Relaxed surfaces of Fe10AlB3 (Fm-3m)

Miller indices refer to the conventional cell with roughly a = 10.6 Å. A slab's termination, or an adsorbate's site, needn't be the most stable one. Unless it was free, the lattice is the bulk crystal's, which may come from another functional.

A (111) slab (4 Al, 12 B and 40 Fe atoms, net moment 97 μB), relaxed in r2SCAN with the first 22 atoms held:
56
Lattice="7.522 0 0 -3.761 6.5142 0 0 0 25.4668" pbc="T T F"
Fe 2.035 1.175 10.846
Fe 5.487 1.175 10.846
Fe 3.761 4.165 10.846
Fe 0 2.869 11.127
Fe -1.276 5.08 11.127
Fe 1.276 5.08 11.127
B 3.761 0.205 11.532
B 2.058 3.155 11.532
B 5.464 3.155 11.532
Al 0 0 11.676
Fe 3.761 2.171 12.255
Fe 2.485 0.039 13.212
Fe 5.037 0.039 13.212
Fe 1.276 2.132 13.212
Fe 6.246 2.132 13.212
Fe 2.553 4.343 13.212
Fe 4.969 4.343 13.212
Fe 0 0 14.168
Al 3.761 2.171 14.747
B 0 1.967 14.892
B -2.058 5.531 14.892
B 2.058 5.531 14.892
Fe 2.562 0.001 7.133
Fe 4.96 0.001 7.133
Fe -1.281 2.218 7.133
Fe 1.281 2.218 7.133
Fe -2.481 4.295 7.133
Fe 2.481 4.295 7.133
Fe 3.761 2.171 7.937
Al 0 4.343 7.93
B 2.083 1.202 8.788
B 5.439 1.202 8.788
B 3.761 4.109 8.788
Fe 0 1.456 9.134
Fe -2.5 5.786 9.134
Fe 2.5 5.786 9.134
Fe 3.761 0.076 9.422
Fe 1.946 3.219 9.422
Fe 5.576 3.219 9.422
Fe -1.303 3.591 15.268
Fe 1.303 3.591 15.268
Fe 0 5.847 15.268
Fe 1.724 0.995 15.583
Fe 5.798 0.995 15.583
Fe 3.761 4.524 15.583
Fe 0 1.951 16.996
Fe -2.071 5.539 16.996
Fe 2.071 5.539 16.996
Fe 3.761 0.684 17.309
Fe 2.473 2.915 17.309
Fe 5.049 2.915 17.309
Al 0 4.343 17.44
B 1.707 0.985 17.7
B 5.815 0.985 17.7
B 3.761 4.543 17.7
Fe 0 0 18.447

A (100) slab (4 Al, 12 B and 40 Fe atoms, net moment 97.5 μB), relaxed in r2SCAN:
56
Lattice="7.522 0 0 0 7.522 0 0 0 24.7777" pbc="T T F"
Al 3.761 0 7.343
B 3.761 3.761 7.613
Fe 1.353 1.229 7.917
Fe 6.169 1.229 7.917
Fe 1.353 6.293 7.917
Fe 6.169 6.293 7.917
Fe 3.761 2.078 8.501
Fe 1.845 3.761 8.461
Fe 5.677 3.761 8.461
Fe 3.761 5.444 8.501
B 2.081 2.074 9.709
B 5.441 2.074 9.709
Fe 0 2.492 9.718
Fe 0 5.03 9.718
B 2.081 5.448 9.709
B 5.441 5.448 9.709
Fe 2.557 0 9.783
Fe 4.965 0 9.783
Fe 2.05 3.761 10.921
Fe 5.472 3.761 10.921
Fe 3.761 2.025 10.966
Fe 3.761 5.497 10.966
Fe 1.27 1.286 11.533
Fe 6.252 1.286 11.533
Fe 1.27 6.236 11.533
Fe 6.252 6.236 11.533
B 3.761 3.761 12.144
Al 0 3.761 12.341
Al 3.761 0 12.437
B 0 0 12.633
Fe 2.491 2.475 13.245
Fe 5.031 2.475 13.245
Fe 2.491 5.047 13.245
Fe 5.031 5.047 13.245
Fe 0 1.736 13.812
Fe 0 5.786 13.812
Fe 1.711 0 13.857
Fe 5.811 0 13.857
Fe 1.204 3.761 14.994
Fe 6.318 3.761 14.994
Fe 3.761 1.269 15.059
B 1.68 1.687 15.069
B 5.842 1.687 15.069
B 1.68 5.835 15.069
B 5.842 5.835 15.069
Fe 3.761 6.253 15.059
Fe 1.916 0 16.317
Fe 5.606 0 16.317
Fe 0 1.683 16.277
Fe 0 5.839 16.277
Fe 2.408 2.532 16.86
Fe 5.114 2.532 16.86
Fe 2.408 4.99 16.86
Fe 5.114 4.99 16.86
B 0 0 17.164
Al 0 3.761 17.435

A (311) slab (8 Al, 24 B and 80 Fe atoms, net moment 194.6 μB), relaxed in r2SCAN with the first 41 atoms held:
112
Lattice="7.522 0 0 -3.761 12.4738 0 0 0 26.7066" pbc="T T F"
Fe 1.726 5.056 11.013
Fe 5.796 5.056 11.013
B 3.761 9.179 11.089
Al 0 9.072 11.316
B 1.703 2.995 11.391
B 5.819 2.995 11.391
Fe 2.485 7.553 11.544
Fe 5.037 7.553 11.544
Fe 3.761 3.443 11.602
Fe -1.276 11.684 11.602
Fe 1.276 11.684 11.602
Fe 0 6.618 11.75
Fe 0 2.454 12.486
Fe 3.761 5.629 12.633
Fe -2.485 9.862 12.633
Fe 2.485 9.862 12.633
Fe 2.485 1.519 12.691
Fe 5.037 1.519 12.691
B -1.703 6.077 12.844
B 1.703 6.077 12.844
Al 0 0 12.92
B 0 12.367 13.146
Fe 1.726 4.015 13.222
Fe 5.796 4.015 13.222
Fe 0 10.299 13.485
Fe -1.208 7.938 13.721
Fe 1.208 7.938 13.721
Fe 0 5.577 13.958
Fe -1.726 11.86 14.221
Fe 1.726 11.86 14.221
B 0 3.509 14.297
Al 3.761 3.402 14.523
B -1.703 9.799 14.599
B 1.703 9.799 14.599
Fe 1.276 1.883 14.752
Fe 6.246 1.883 14.752
Fe 2.485 6.014 14.81
Fe 5.037 6.014 14.81
Fe 3.761 10.247 14.81
Fe 3.761 0.948 14.957
Fe 0 9.258 15.693
Fe 3.761 9.608 7.432
Fe 2.599 6.719 7.468
Fe 4.923 6.719 7.468
Fe 3.761 4.35 7.58
Fe -1.599 10.779 7.756
Fe 1.599 10.779 7.756
B 3.761 2.27 8.091
B -2.021 8.695 8.103
B 2.021 8.695 8.103
Fe 2.387 0.799 8.341
Fe 5.135 0.799 8.341
Al 0 2.116 8.306
Fe 3.761 12.065 8.448
Fe -1.327 4.873 8.477
Fe 1.327 4.873 8.477
Fe 0 8.996 8.49
Fe 3.761 8.104 9.252
Fe 2.463 3.069 9.416
Fe 5.058 3.069 9.416
Fe -1.283 7.207 9.48
Fe 1.283 7.207 9.48
Fe 0 11.337 9.487
B -2.059 11.77 9.624
B 2.059 11.77 9.624
Al 3.761 5.652 9.736
B 0 5.601 9.943
Fe -2.064 9.715 9.942
Fe 2.064 9.715 9.942
Fe 0 3.524 10.279
Fe 1.195 1.124 10.532
Fe 6.327 1.124 10.532
Fe 3.761 11.256 10.76
Fe 1.277 4.186 15.836
Fe 6.245 4.186 15.836
Fe -2.468 8.315 15.931
Fe 2.468 8.315 15.931
Fe 3.761 12.422 15.85
B 2.057 0.401 16.041
B 5.465 0.401 16.041
Al 0 6.794 16.155
B 3.761 6.706 16.378
Fe -1.754 10.807 16.437
Fe 1.754 10.807 16.437
Fe 3.761 4.633 16.656
Fe 2.565 2.266 16.917
Fe 4.957 2.266 16.917
Fe 0 12.35 17.144
Fe 2.062 6.17 17.442
Fe 5.46 6.17 17.442
B 0 10.274 17.5
B 2.078 4.136 17.796
B 5.444 4.136 17.796
Al 3.761 10.308 17.862
Fe 1.296 0.323 18.002
Fe 6.225 0.323 18.002
Fe 0 4.582 17.977
Fe -1.346 8.745 18.041
Fe 1.346 8.745 18.041
Fe 3.761 7.775 18.281
Fe 3.761 3.678 18.906
Fe 0 6.862 18.946
Fe -1.232 11.086 19.024
Fe 1.232 11.086 19.024
Fe 1.39 2.676 19.095
Fe 6.132 2.676 19.095
Al 3.761 1.207 19.182
B 0 1.262 19.155
B -2.002 7.208 19.199
B 2.002 7.208 19.199
Fe 1.839 5.201 19.658
Fe 5.683 5.201 19.658
